Relaxed structures: In(101) on TiC(110) (rock salt structure)

The metal film is strained to fit the substrate, and the learned potential PET-MAD placed it. DFT then relaxed the substrate's upper half and the film's two nearest planes, with the rest of the film rigid.

The strained film alone (44 In atoms), relaxed in r2SCAN+rVV10:
44
Lattice="0 8.6417 0 -12.2212 0 0 0 0 29.0109" pbc="T T F"
In -7.215 0.106 15.602
In -10.519 0.884 15.613
In -1.636 1.679 15.596
In -4.983 2.469 15.618
In -8.316 3.243 15.61
In -11.657 4.039 15.596
In -2.779 4.828 15.59
In -6.098 5.619 15.616
In -9.416 6.373 15.597
In -0.531 7.175 15.597
In -3.874 7.974 15.588
In -5.342 0.572 18.223
In -8.673 1.372 18.233
In -12.018 2.172 18.22
In -3.121 2.942 18.218
In -6.449 3.729 18.229
In -9.792 4.51 18.223
In -0.9 5.303 18.214
In -4.209 6.085 18.222
In -7.564 6.866 18.228
In -10.891 7.654 18.223
In -1.999 8.446 18.217
In -0.154 0.285 20.77
In -3.487 1.071 20.77
In -6.82 1.857 20.77
In -10.153 2.642 20.77
In -1.265 3.428 20.77
In -4.598 4.213 20.77
In -7.931 4.999 20.77
In -11.264 5.785 20.77
In -2.376 6.57 20.77
In -5.709 7.356 20.77
In -9.043 8.141 20.77
In -10.38 0.682 23.469
In -1.492 1.467 23.469
In -4.825 2.253 23.469
In -8.158 3.039 23.469
In -11.491 3.824 23.469
In -2.603 4.61 23.469
In -5.936 5.396 23.469
In -9.269 6.181 23.469
In -0.381 6.967 23.469
In -3.714 7.752 23.469
In -7.047 8.538 23.469

The substrate's slab alone (48 C and 48 Ti atoms), relaxed in r2SCAN+rVV10:
96
Lattice="0 8.6417 0 -12.2212 0 0 0 0 29.0109" pbc="T T F"
C -9.167 2.162 5.5
C -6.112 2.162 5.5
C -3.056 2.162 5.5
C -0.001 2.162 5.5
C -9.167 6.483 5.5
C -6.112 6.483 5.5
C -3.056 6.483 5.5
C -0.001 6.483 5.5
Ti -9.165 0 5.62
Ti -6.11 0 5.62
Ti -3.055 0 5.62
Ti 0.001 0 5.62
Ti -9.165 4.321 5.62
Ti -6.11 4.321 5.62
Ti -3.055 4.321 5.62
Ti 0.001 4.321 5.62
C -10.693 0.001 6.951
C -7.638 0.001 6.951
C -4.583 0.001 6.951
C -1.527 0.001 6.951
Ti -10.694 2.16 6.975
Ti -7.638 2.16 6.975
Ti -4.583 2.16 6.975
Ti -1.528 2.16 6.975
C -10.693 4.321 6.951
C -7.638 4.321 6.951
C -4.583 4.321 6.951
C -1.527 4.321 6.951
Ti -10.694 6.481 6.975
Ti -7.638 6.481 6.975
Ti -4.583 6.481 6.975
Ti -1.528 6.481 6.975
Ti -9.166 0 8.559
Ti -6.111 0 8.559
Ti -3.055 0 8.559
Ti 0 0 8.559
C -9.166 2.16 8.559
C -6.111 2.16 8.559
C -3.055 2.16 8.559
C 0 2.16 8.559
Ti -9.166 4.321 8.559
Ti -6.111 4.321 8.559
Ti -3.055 4.321 8.559
Ti 0 4.321 8.559
C -9.166 6.481 8.559
C -6.111 6.481 8.559
C -3.055 6.481 8.559
C 0 6.481 8.559
C -10.693 0 10.026
C -7.638 0 10.026
C -4.583 0 10.026
C -1.527 0 10.026
Ti -10.693 2.16 10.004
Ti -7.638 2.16 10.004
Ti -4.583 2.16 10.004
Ti -1.527 2.16 10.004
C -10.693 4.321 10.026
C -7.638 4.321 10.026
C -4.583 4.321 10.026
C -1.527 4.321 10.026
Ti -10.693 6.481 10.004
Ti -7.638 6.481 10.004
Ti -4.583 6.481 10.004
Ti -1.527 6.481 10.004
Ti -9.166 0 11.625
Ti -6.11 0 11.625
Ti -3.055 0 11.625
Ti 0 0 11.625
C -9.166 2.16 11.64
C -6.11 2.16 11.64
C -3.055 2.16 11.64
C 0 2.16 11.64
Ti -9.166 4.321 11.625
Ti -6.11 4.321 11.625
Ti -3.055 4.321 11.625
Ti 0 4.321 11.625
C -9.166 6.481 11.64
C -6.11 6.481 11.64
C -3.055 6.481 11.64
C 0 6.481 11.64
Ti -10.693 2.161 12.961
Ti -7.638 2.161 12.961
Ti -4.583 2.161 12.961
Ti -1.527 2.161 12.961
Ti -10.693 6.481 12.961
Ti -7.638 6.481 12.961
Ti -4.583 6.481 12.961
Ti -1.527 6.481 12.961
C -10.693 0 13.074
C -7.638 0 13.074
C -4.582 0 13.074
C -1.527 0 13.074
C -10.693 4.321 13.074
C -7.638 4.321 13.074
C -4.582 4.321 13.074
C -1.527 4.321 13.074

The strained film alone (44 In atoms), relaxed in r2SCAN+rVV10:
44
Lattice="0 8.6417 0 -12.2212 0 0 0 0 29.0109" pbc="T T F"
In -6.828 0.582 15.609
In -10.161 1.367 15.609
In -1.273 2.153 15.609
In -4.606 2.938 15.609
In -7.939 3.724 15.609
In -11.272 4.51 15.609
In -2.384 5.295 15.609
In -5.717 6.081 15.609
In -9.05 6.867 15.609
In -0.161 7.652 15.609
In -3.495 8.438 15.609
In -1.597 0.251 18.21
In -4.93 1.037 18.21
In -8.263 1.823 18.21
In -11.596 2.608 18.21
In -2.708 3.394 18.21
In -6.041 4.18 18.21
In -9.374 4.965 18.21
In -0.486 5.751 18.21
In -3.819 6.536 18.21
In -7.152 7.322 18.21
In -10.485 8.107 18.21
In -11.922 0.7 20.736
In -3.034 1.486 20.736
In -6.367 2.271 20.736
In -9.7 3.057 20.736
In -0.812 3.842 20.736
In -4.145 4.628 20.736
In -7.478 5.414 20.736
In -10.811 6.199 20.736
In -1.923 6.985 20.736
In -5.256 7.771 20.736
In -8.589 8.556 20.736
In -6.593 0.311 23.435
In -9.926 1.097 23.435
In -1.038 1.882 23.435
In -4.371 2.668 23.435
In -7.704 3.453 23.435
In -11.037 4.239 23.435
In -2.149 5.025 23.435
In -5.482 5.81 23.435
In -8.815 6.596 23.435
In -12.148 7.381 23.435
In -3.26 8.167 23.435
